Relaxed structures: amorphous Sn52Ga31W17 oxide

A learned potential made each cell by melting and quenching, and DFT then relaxed it at 0 K.

A cell of the glass, with its volume free (Ga10O67Sn17W6), relaxed in r2SCAN+rVV10:
100
Lattice="10.896 0 0 0 10.896 0 0 0 10.896" pbc="T T T"
O 9.434 3.414 0.337
Ga 2.772 4.661 0.276
O 2.798 8.602 0.492
Sn 7.763 4.413 0.587
O 0.558 7.331 0.563
O 5.065 0.729 0.743
O 3.671 2.969 0.88
O 9.193 9.2 0.929
Ga 8.193 7.672 0.952
O 9.119 6.068 1.058
W 3.402 1.083 1.237
O 9.848 0.74 1.279
Sn 0.014 2.491 1.316
O 6.88 2.569 1.313
O 1.153 4.445 1.262
O 3.889 5.321 1.685
W 1.586 8.156 1.762
O 6.524 5.168 1.859
Sn 5.26 3.624 2.075
O 1.657 1.756 2.256
O 6.891 7.93 2.26
O 0.731 9.647 2.264
O 3.117 10.646 2.457
Ga 9.641 10.262 2.576
O 7.725 10.738 2.937
O 10.252 3.412 2.972
O 0.475 7.047 3.043
O 3.004 7.711 3.023
Sn 0.405 5.029 3.084
O 4.453 1.974 3.199
W 6.926 9.264 3.477
Sn 3.848 5.891 3.58
O 9.113 8.671 3.594
O 5.181 9.675 3.59
Sn 1.59 0.314 3.691
O 4.928 4.257 4.017
O 10.518 0.201 4.085
O 2.104 5.135 4.277
Ga 3.876 8.84 4.594
O 10.199 5.604 4.782
Sn 10.279 7.669 4.827
O 2.316 9.761 4.864
O 6.623 1.996 5.037
W 4.964 2.346 5.022
O 7.716 4.27 5.033
O 4.628 7.094 4.997
O 7.035 8.855 5.235
O 1.411 1.381 5.385
O 10.088 2.78 5.512
O 4.324 0.818 5.804
O 1.12 7.629 5.805
W 9.097 4.392 6.008
Ga 1.678 5.867 5.973
O 8.868 0.408 6.134
W 10.584 1.108 6.058
O 4.6 3.399 6.509
O 9.445 8.364 6.53
O 3.995 8.99 6.623
Ga 2.05 9.48 6.739
Sn 7.909 9.694 6.82
O 0.295 10.198 6.803
O 8.741 5.97 6.872
O 0.758 4.743 7.033
Sn 4.816 7.061 7.127
O 3.13 5.947 7.166
O 8.72 3.445 7.547
O 6.757 7.972 7.665
O 2.444 0.241 7.84
Sn 4.429 0.165 7.752
O 10.852 1.688 7.829
O 5.986 5.483 7.824
O 6.349 10.468 7.767
O 1.689 8.404 8.337
Sn 10.575 8.816 8.275
Sn 4.996 3.805 8.452
Ga 1.832 5.033 8.534
Sn 7.821 6.462 8.55
O 8.741 9.66 8.675
O 5.191 1.772 8.756
O 4.638 7.487 9.108
Ga 1.247 0.762 9.193
Sn 9.827 3.101 9.199
O 9.769 7.219 9.187
O 3.163 3.889 9.294
Sn 6.088 9.066 9.444
O 0.227 4.666 9.545
O 4.337 9.976 9.451
O 8.427 1.579 9.635
O 8.448 4.973 9.654
Ga 2.937 7.921 9.66
O 0.106 10.255 9.716
O 2.34 6.155 10.019
O 6.154 3.675 10.106
O 0.467 2.117 10.234
O 7.174 7.547 10.27
Sn 6.476 1.599 10.402
Ga 10.381 6.032 10.518
Sn 9.131 10.709 10.45
O 7.052 10.5 10.582
O 2.507 0.636 10.695

A cell of the glass, with its volume free (Ga10O64Sn17W5), relaxed in r2SCAN+rVV10:
96
Lattice="10.6755 0 0 0 10.6755 0 0 0 10.6755" pbc="T T T"
Sn 3.639 1.201 0.086
O 5.714 7.418 0.15
O 2.112 2.567 0.273
Ga 8.186 3.361 0.342
O 1.031 4.876 0.386
Sn 1.036 9.199 0.358
O 4.126 5.223 0.652
O 8.331 6.903 0.77
O 7.341 9.478 0.807
Ga 5.471 3.916 0.858
Sn 0.292 3.008 0.963
Sn 10.155 6.095 0.951
O 2.154 0.033 1.092
W 8.893 10.603 1.119
O 6.797 2.482 1.202
O 2.663 8.139 1.157
Ga 4.107 6.929 1.35
O 9.375 4.299 1.496
O 9.849 1.437 1.606
O 10.059 9.375 1.808
Sn 6.883 7.775 1.92
O 4.433 0.911 2.118
Sn 3.584 9.715 2.239
O 6.334 5.909 2.452
O 5.005 8.339 2.46
O 7.83 0.454 2.735
O 5.039 3.551 2.676
O 0.107 6.824 2.749
O 1.104 3.229 2.821
O 3.324 6.164 2.934
Sn 6.147 1.823 2.993
O 7.82 8.364 3.605
Ga 1.794 6.876 3.726
O 1.643 0.502 3.829
Ga 7.083 4.98 3.83
O 2.477 8.78 3.767
O 7.54 3.149 3.986
Sn 3.881 4.577 4.003
W 1.415 2.211 4.266
O 3.213 2.721 4.326
O 8.666 5.667 4.433
Sn 9.479 7.444 4.372
O 5.868 0.49 4.475
Sn 7.833 10.242 4.508
O 10.296 2.006 4.71
O 2.029 5.196 4.792
O 9.777 9.573 4.759
O 5.587 4.81 5.019
O 0.687 7.566 5.148
Sn 1.123 9.569 5.057
Sn 8.783 2.921 5.652
O 7.789 1.155 5.852
O 5.14 7.312 5.916
O 1.633 2.639 6.171
O 10.289 4.301 6.185
O 6.932 9.539 6.17
O 4.357 10.551 6.42
O 8.86 7.45 6.461
W 5.958 0.69 6.644
O 7.714 4.348 6.708
Sn 1.634 4.672 6.694
O 1.677 10.5 6.686
Ga 5.841 4.351 6.826
O 3.731 5.111 6.789
O 5.572 2.475 6.855
O 2.711 7.798 6.993
Sn 9.259 5.641 7.209
W 4.294 6.871 7.332
Ga 8.102 8.852 7.414
O 9.128 2.234 7.613
O 0.583 6.125 7.648
Ga 1.955 1.81 7.787
O 9.242 10.233 7.814
Sn 3.162 9.716 7.865
O 5.807 5.807 8.155
O 6.263 0.162 8.314
O 2.016 3.616 8.396
O 4.691 8.46 8.457
O 3.275 0.886 8.711
W 9.539 1.026 8.853
O 0.648 1.159 8.865
Ga 1.459 7.167 8.881
O 7.342 8.265 8.958
O 8.907 5.738 9.112
O 2.984 6.164 9.113
O 1.814 8.988 9.15
Sn 7.133 6.37 9.733
Ga 5.939 9.234 9.824
O 9.675 2.804 10.049
Sn 2.808 4.365 10.09
O 8.187 0.809 10.197
O 4.476 2.96 10.213
O 10.135 10.247 10.302
O 6.865 4.526 10.433
O 0.298 7.42 10.378
O 4.567 10.102 10.667

A cell of the glass, with its volume free (Ga10O67Sn17W6), relaxed in r2SCAN+rVV10:
100
Lattice="10.8998 0 0 0 10.8998 0 0 0 10.8998" pbc="T T T"
O 7.472 4.016 0.047
O 2.642 1.498 0.155
O 6.158 8.519 0.554
O 1.034 6.714 0.773
O 2.66 9.401 0.806
O 10.809 0.53 0.929
Sn 3.713 0.112 0.997
W 9.926 9.913 0.957
O 0.658 3.289 1.066
O 9.034 7.909 1.192
O 5.728 0.022 1.273
O 7.035 6.298 1.304
W 6.359 3.102 1.377
O 7.52 1.755 1.557
O 9.446 4.901 1.554
Sn 1.886 8.007 1.945
O 4.898 2.307 2.133
O 8.596 10.182 2.154
W 8.928 6.46 2.274
O 3.836 7.384 2.391
Sn 5.87 7.604 2.365
O 0.118 9.17 2.361
O 6.833 4.091 2.765
W 0.946 3.175 2.865
Sn 7.153 0.271 3.028
O 3.22 0.374 3.142
O 2.697 3.213 3.178
O 0.441 1.613 3.339
O 10.346 6.869 3.298
O 1.857 6.176 3.398
O 6.266 9.23 3.481
O 5.301 6.05 3.609
O 7.775 6.579 3.706
O 2.062 8.558 3.906
Sn 4.186 2.007 3.981
O 0.101 4.249 4.087
Ga 10.64 8.907 4.211
O 8.414 1.227 4.278
W 3.494 6.641 4.267
O 5.69 0.633 4.404
Ga 2.301 10.306 4.488
Sn 6.672 4.966 4.651
O 8.968 9.519 4.918
O 5.413 3.288 5.001
O 3.541 4.992 4.954
Sn 0.518 5.958 5.037
O 0.526 10.436 5.032
O 4.457 7.911 5.106
O 8.348 4.373 5.422
Sn 5.482 9.681 5.352
O 2.966 1.963 5.612
O 10.514 7.626 5.615
Sn 9.624 0.512 5.667
O 2.205 6.801 5.914
O 3.552 10.195 5.871
O 6.823 8.512 6.292
O 0.311 1.793 6.413
Ga 4.478 4.14 6.418
O 5.724 5.568 6.492
Sn 8.912 8.356 6.693
O 10.843 5.028 6.833
Ga 8.919 4.96 7.033
W 1.919 2.15 7.103
O 5.629 10.855 7.141
O 8.468 1.457 7.195
O 2.748 3.95 7.202
O 8.125 6.637 7.296
O 9.648 10.122 7.369
Ga 6.628 1.447 7.532
Ga 6.135 7.186 7.499
Ga 2.619 7.546 7.541
O 5.55 3.015 7.716
O 4.403 8.109 7.785
Sn 3.883 10.128 8.004
O 2.711 0.891 8.052
O 2.028 9.233 8.104
Ga 1.261 4.786 8.229
O 10.475 7.907 8.252
O 8.269 4.078 8.536
Ga 0.24 9.648 8.549
O 1.279 2.933 8.756
O 1.945 6.414 8.795
Ga 9.043 0.964 9.041
O 7.048 8.662 9.008
O 0.062 0.517 9.068
Sn 6.32 4.082 9.232
O 6.042 6.074 9.184
O 7.082 1.119 9.345
O 0.153 4.968 9.728
Sn 0.159 6.995 9.94
O 4.568 10.502 9.851
O 9.023 6.331 10.075
O 9.727 2.366 10.169
Sn 6.532 10.261 10.324
Sn 9.346 4.296 10.402
Sn 7.27 7.202 10.369
Sn 0.806 1.833 10.477
O 0.037 9.022 10.508
O 8.64 10.376 10.457
O 5.203 3.388 10.752

A cell of the glass, with its volume free (Ga10O64Sn17W5), relaxed in r2SCAN+rVV10:
96
Lattice="10.5524 0 0 0 10.5524 0 0 0 10.5524" pbc="T T T"
O 8.739 7.531 -0.001
O 3.986 6.252 0.11
O 2.639 0.191 0.193
Sn 5.427 4.861 0.338
O 7.163 3.936 0.503
Sn 1.981 6.402 0.564
O 2.751 8.24 0.622
Sn 6.63 10.547 0.637
O 9.486 2.899 0.833
Sn 3.588 1.805 1.038
O 6.322 6.634 0.992
O 5.134 9.42 1.22
Sn 0.823 3.39 1.328
Sn 1.373 9.528 1.28
O 4.382 3.638 1.55
W 7.916 7.18 1.628
O 0.561 7.556 1.671
O 8.966 5.727 1.801
O 8.012 9.136 1.817
O 2.011 4.968 1.998
O 0.082 0.189 2.239
Ga 8.59 3.879 2.171
O 7.406 1.013 2.364
O 4.761 1.06 2.476
O 2.074 2.225 2.526
O 2.362 9.903 3.031
O 10.34 3.77 3.098
Ga 3.442 4.292 3.124
O 4.356 5.941 3.142
Sn 8.875 10.351 3.213
O 7.208 3.835 3.304
O 7.554 7.12 3.448
Ga 0.381 7.158 3.475
Sn 6.165 2.188 3.604
Ga 4.093 10.324 3.698
O 4.727 8.554 3.799
Sn 1.23 0.823 3.959
O 10.045 8.678 3.987
O 2.093 7.06 4.134
O 9.767 1.369 4.224
O 4.499 3.137 4.208
W 3.892 7.121 4.44
O 9.959 5.987 4.593
O 5.694 0.247 4.674
O 2.398 4.4 4.783
O 3.063 0.874 4.922
Sn 0.363 4.258 5.016
Ga 8.046 6.229 4.973
O 8.184 9.976 5.101
O 7.035 2.064 5.462
O 1.143 2.411 5.614
Sn 3.241 2.72 5.791
O 4.744 6.354 5.805
O 0.458 10.413 5.865
O 3.255 8.515 5.971
Sn 9.848 8.784 6.02
O 9.333 3.427 6.102
O 7.086 5.204 6.073
W 6.695 0.117 6.21
Sn 9.924 1.519 6.301
O 8.333 7.523 6.273
Ga 7.479 3.532 6.51
O 0.789 7.675 6.735
O 4.708 3.698 6.803
O 6.383 9.033 6.85
O 0.781 4.851 7.117
O 8.298 0.723 7.257
O 5.562 0.85 7.42
W 2.484 8.095 7.507
Ga 4.706 5.487 7.557
O 3.115 1.924 7.816
O 3.037 6.353 7.773
Sn 7.37 7.732 8.11
O 9.149 9.006 8.191
O 1.653 9.677 8.165
O 10.551 1.366 8.331
O 7.052 3.08 8.297
O 9.116 6.341 8.385
Sn 5.08 2.454 8.467
W 10.497 5.245 8.631
O 5.96 6.44 8.629
O 3.901 8.671 8.623
O 9.536 3.776 8.879
Ga 9.241 0.186 8.99
Sn 1.849 0.916 9.002
O 4.582 4.216 9.23
O 1 7.032 9.299
Ga 10.153 8.178 9.58
O 6.587 8.946 9.652
Ga 8.166 2.929 9.879
O 8 1 10.072
O 5.19 1.477 10.296
Sn 4.72 8.153 10.314
O 10.54 9.848 10.273
O 2.031 2.577 10.387
O 0.756 4.908 10.359

A cell of the glass, with its volume free (Ga10O67Sn17W6), relaxed in r2SCAN+rVV10:
100
Lattice="10.8017 0 0 0 10.8017 0 0 0 10.8017" pbc="T T T"
O 4.156 0.992 0.085
O 9.318 1.043 0.255
Ga 4.124 4.091 0.342
O 0.18 4.828 0.348
Sn 9.456 8.12 0.428
O 2.529 9.727 0.362
O 6.595 1.218 0.53
Sn 2.196 1.041 0.574
O 5.619 5.482 0.654
Sn 7.738 10.448 0.745
Ga 4.145 9.013 0.781
O 2.497 3.16 1.007
O 2.516 6.564 0.972
O 7.581 8.503 1.463
O 10.51 9.507 1.602
O 5.161 3.165 1.672
O 8.24 4.741 1.746
O 0.58 1.552 1.769
O 5.509 9.981 1.782
O 10.092 6.883 1.936
Sn 5.156 1.196 2.006
O 4.499 7.674 2.082
Sn 0.886 3.598 2.156
Sn 6.284 4.715 2.427
O 3.224 0.853 2.546
O 8.48 0.063 2.56
W 3.005 6.401 2.741
Ga 10.39 0.29 2.782
O 4.323 5.207 2.93
Sn 6.228 8.344 2.941
O 1.638 5.27 2.985
Ga 0.189 8.321 2.967
O 2.089 8.171 3.116
O 7.048 6.497 3.3
O 10.139 4.126 3.422
Sn 9.049 5.878 3.466
O 6.092 1.143 3.799
O 1.438 2.707 4.054
O 6.769 3.78 4.079
Ga 2.716 1.406 4.235
O 9.693 1.512 4.19
O 0.323 9.878 4.152
O 9.851 7.607 4.324
Sn 7.961 0.448 4.429
O 4.881 8.822 4.479
O 7.191 9.253 4.541
O 3.191 6.637 4.73
Ga 10.566 2.979 4.894
Sn 2.932 8.716 4.92
O 2.768 10.637 5.322
Sn 5.841 2.656 5.392
O 3.946 2.055 5.452
O 8.705 5.191 5.511
O 0.434 5.534 5.568
Sn 10.422 8.853 5.91
O 9.06 10.273 5.931
O 7.308 1.402 6.07
W 6.112 8.627 6.081
O 6.512 6.981 6.156
O 1.511 8.056 6.155
Sn 2.103 6.016 6.393
O 10.555 3.419 6.709
Ga 3.331 0.673 6.935
O 1.589 1.565 6.899
O 5.839 3.864 6.92
W 9.809 5.486 6.904
O 4.434 8.785 6.919
O 9.7 7.278 7.044
O 2.716 4.001 7.086
O 3.757 6.335 7.323
Ga 8.056 0.209 7.378
O 7.048 9.44 7.381
O 4.92 0.975 7.738
W 1.38 3.015 7.926
O 0.211 9.437 7.912
O 9.642 0.91 8.065
Sn 4.63 4.721 8.156
O 0.895 5.442 8.153
O 2.729 10.243 8.298
O 9.106 5.063 8.506
Ga 4.319 7.737 8.529
O 5.693 6.358 8.765
O 7.419 1.107 8.915
O 2.546 7.827 9.178
W 1.403 9.485 9.226
O 2.328 2.363 9.26
O 10.701 2.95 9.296
Sn 5.547 1.506 9.504
W 9.223 1.895 9.522
O 5.095 3.407 9.636
O 3.224 5.057 9.762
O 0.825 0.225 10.034
O 8.068 3.272 10.014
Sn 1.536 6.154 10.033
O 0.321 7.821 10.124
O 8.569 9.473 10.06
O 5.198 8.412 10.158
O 8.188 6.68 10.427
Ga 6.307 6.852 10.423
Sn 9.009 4.885 10.653

A cell of the glass, with its volume free (Ga10O67Sn17W6), relaxed in r2SCAN+rVV10:
100
Lattice="10.9307 0 0 0 10.9307 0 0 0 10.9307" pbc="T T T"
O 4.276 6.347 0.149
Ga 0.639 1.231 0.222
Sn 7.528 9.608 0.194
O 0.667 3.219 0.281
O 4.548 3.479 0.313
O 2.554 1.523 0.403
Sn 5.878 1.845 0.48
O 7.461 3.215 0.498
O 7.384 0.534 1.005
Ga 9.279 3.421 1.004
Sn 2.601 3.473 0.986
O 9.952 1.697 1.207
Sn 5.772 7.146 1.156
O 10.222 7.079 1.172
O 1.907 7.744 1.322
O 9.31 9.758 1.396
Sn 0.287 8.908 1.521
O 7.199 5.928 1.6
O 1.078 10.816 1.582
O 6.601 8.816 1.923
O 4.869 1.146 2.06
O 1.864 5.025 2.099
Sn 2.963 0.651 2.228
Ga 8.888 6.296 2.193
Sn 8.868 0.529 2.409
O 9.492 4.507 2.486
O 3.392 9.605 2.707
O 2.634 2.608 2.881
O 4.668 7.22 2.858
O 8.311 2.307 3.395
O 8.836 7.708 3.451
O 0.55 8.817 3.498
W 1.488 5.376 3.801
O 7.75 10.514 3.782
O 10.868 6.203 3.93
O 2.52 6.822 3.942
W 3.725 8.365 3.897
Sn 7.096 8.598 3.919
O 10.145 0.621 4.095
O 0.4 3.603 4.121
O 2.167 0.487 4.227
W 9.366 3.457 4.276
Ga 0.648 10.393 4.48
O 6.497 6.868 4.69
Ga 10.23 7.837 4.696
O 8.253 4.709 4.802
O 5.154 9.101 4.82
Sn 2.123 2.42 4.916
O 2.43 4.543 5.2
O 2.653 8.753 5.419
Sn 8.76 10.801 5.564
O 10.405 9.441 5.657
O 3.943 2.843 5.783
O 9.629 2.749 5.905
O 7.6 9.133 5.896
O 9.386 6.734 6.001
Sn 7.466 6.071 6.185
O 5.966 4.64 6.35
O 3.785 6.364 6.291
O 7.403 1.065 6.367
O 1.236 1.755 6.528
W 4.189 4.566 6.451
O 1.08 6.76 6.564
Ga 5.923 9.003 6.749
W 2.466 7.878 7.14
O 9.79 0.295 7.312
O 6.495 7.345 7.496
Sn 10.37 6.175 7.639
O 4.159 8.892 7.559
Sn 10.632 2.181 7.674
O 1.397 9.117 7.842
O 8.418 5.359 7.974
O 0.195 4.171 8.084
O 6.008 10.329 8.091
O 3.932 4.302 8.189
Sn 7.442 0.889 8.317
O 9.771 8.025 8.367
O 3.325 0.461 8.641
O 8.849 2.422 8.645
O 2.879 6.872 8.617
Sn 10.489 9.931 8.695
W 4.32 10.131 9.198
O 6.35 2.304 9.297
Ga 6.847 7.122 9.252
O 0.268 0.87 9.352
Sn 7.762 3.937 9.474
O 8.444 10.417 9.463
O 6.267 5.338 9.595
O 0.401 6.351 9.564
Ga 0.475 4.509 9.921
Ga 4.442 4.82 9.934
O 3.198 9.054 10.143
Ga 9.974 7.444 10.275
O 5.886 8.4 10.325
O 2.417 4.896 10.377
O 0.148 9.015 10.396
O 5.342 0.055 10.476
O 9.472 4.569 10.453
Sn 2.456 7.129 10.534
O 8.167 7.669 10.45
